Relaxed surfaces of Ni21Sn5Sb2In14 (P6/mmm)

Miller indices refer to the conventional cell with roughly a = 5.2 Å, c = 30.8 Å. A slab's termination, or an adsorbate's site, needn't be the most stable one. Unless it was free, the lattice is the bulk crystal's, which may come from another functional.

A (0001) slab (14 In, 21 Ni, 2 Sb and 5 Sn atoms, net moment 0.9 μB), relaxed in r2SCAN with the first 30 atoms held:
42
Lattice="5.1761 0 0 -2.5881 4.4826 0 0 0 43.0507" pbc="T T F"
In 2.588 1.494 11.554
In 0 2.988 11.554
Ni 2.588 0 13.747
Ni -1.294 2.241 13.747
Ni 1.294 2.241 13.747
Sn 0 0 13.8
In 2.588 1.494 15.939
In 0 2.988 15.939
Sb 0 0 17.98
Ni 2.588 0 18.159
Ni -1.294 2.241 18.159
Ni 1.294 2.241 18.159
In 2.588 1.494 20.349
In 0 2.988 20.349
Sn 0 0 22.534
Ni 2.588 0 22.536
Ni -1.294 2.241 22.536
Ni 1.294 2.241 22.536
In 2.588 1.494 24.734
In 0 2.988 24.734
Sn 0 0 26.93
Ni 2.588 0 26.93
Ni -1.294 2.241 26.93
Ni 1.294 2.241 26.93
In 2.588 1.494 29.126
In 0 2.988 29.126
Sn 0 0 31.326
Ni 2.588 0 31.325
Ni -1.294 2.241 31.325
Ni 1.294 2.241 31.325
In 2.588 1.494 7.1
In 0 2.988 7.1
Sn 0 0 9.269
Ni 2.588 0 9.376
Ni -1.294 2.241 9.376
Ni 1.294 2.241 9.376
In 2.588 1.494 33.511
In 0 2.988 33.511
Ni 2.588 0 35.621
Ni -1.294 2.241 35.621
Ni 1.294 2.241 35.621
Sb 0 0 36.075

A (0001) slab with H added as an adsorbate (1 H, 14 In, 21 Ni, 2 Sb and 5 Sn atoms, net moment 1.4 μB), relaxed in r2SCAN with the first 36 atoms held:
43
Lattice="5.1761 0 0 -2.5881 4.4826 0 0 0 43.0507" pbc="T T F"
In 2.588 1.494 5.85
In 0 2.988 5.85
Sn 0 0 8.019
Ni 2.588 0 8.126
Ni -1.294 2.241 8.126
Ni 1.294 2.241 8.126
In 2.588 1.494 10.304
In 0 2.988 10.304
Ni 2.588 0 12.497
Ni -1.294 2.241 12.497
Ni 1.294 2.241 12.497
Sn 0 0 12.55
In 2.588 1.494 14.689
In 0 2.988 14.689
Sb 0 0 16.73
Ni 2.588 0 16.909
Ni -1.294 2.241 16.909
Ni 1.294 2.241 16.909
In 2.588 1.494 19.099
In 0 2.988 19.099
Sn 0 0 21.284
Ni 2.588 0 21.286
Ni -1.294 2.241 21.286
Ni 1.294 2.241 21.286
In 2.588 1.494 23.484
In 0 2.988 23.484
Sn 0 0 25.68
Ni 2.588 0 25.68
Ni -1.294 2.241 25.68
Ni 1.294 2.241 25.68
In 2.588 1.494 27.876
In 0 2.988 27.876
Sn 0 0 30.076
Ni 2.588 0 30.075
Ni -1.294 2.241 30.075
Ni 1.294 2.241 30.075
In 2.588 1.494 32.247
In 0 2.988 32.262
Ni -1.283 2.248 34.416
Ni 1.283 2.248 34.416
Ni 0 4.47 34.416
Sb 0 0 34.846
H 2.588 1.494 35.113

A (0001) slab with S added as an adsorbate (14 In, 21 Ni, 1 S, 2 Sb and 5 Sn atoms, net moment 1.3 μB), relaxed in r2SCAN with the first 36 atoms held:
43
Lattice="5.1761 0 0 -2.5881 4.4826 0 0 0 43.0507" pbc="T T F"
In 2.588 1.494 5.85
In 0 2.988 5.85
Sn 0 0 8.019
Ni 2.588 0 8.126
Ni -1.294 2.241 8.126
Ni 1.294 2.241 8.126
In 2.588 1.494 10.304
In 0 2.988 10.304
Ni 2.588 0 12.497
Ni -1.294 2.241 12.497
Ni 1.294 2.241 12.497
Sn 0 0 12.55
In 2.588 1.494 14.689
In 0 2.988 14.689
Sb 0 0 16.73
Ni 2.588 0 16.909
Ni -1.294 2.241 16.909
Ni 1.294 2.241 16.909
In 2.588 1.494 19.099
In 0 2.988 19.099
Sn 0 0 21.284
Ni 2.588 0 21.286
Ni -1.294 2.241 21.286
Ni 1.294 2.241 21.286
In 2.588 1.494 23.484
In 0 2.988 23.484
Sn 0 0 25.68
Ni 2.588 0 25.68
Ni -1.294 2.241 25.68
Ni 1.294 2.241 25.68
In 2.588 1.494 27.876
In 0 2.988 27.876
Sn 0 0 30.076
Ni 2.588 0 30.075
Ni -1.294 2.241 30.075
Ni 1.294 2.241 30.075
In 2.588 1.494 32.269
In 0 2.988 32.253
Ni 2.588 0.009 34.447
Ni 1.302 2.237 34.447
Ni 3.874 2.237 34.447
Sb 0 0 34.663
S 0 2.988 36.027
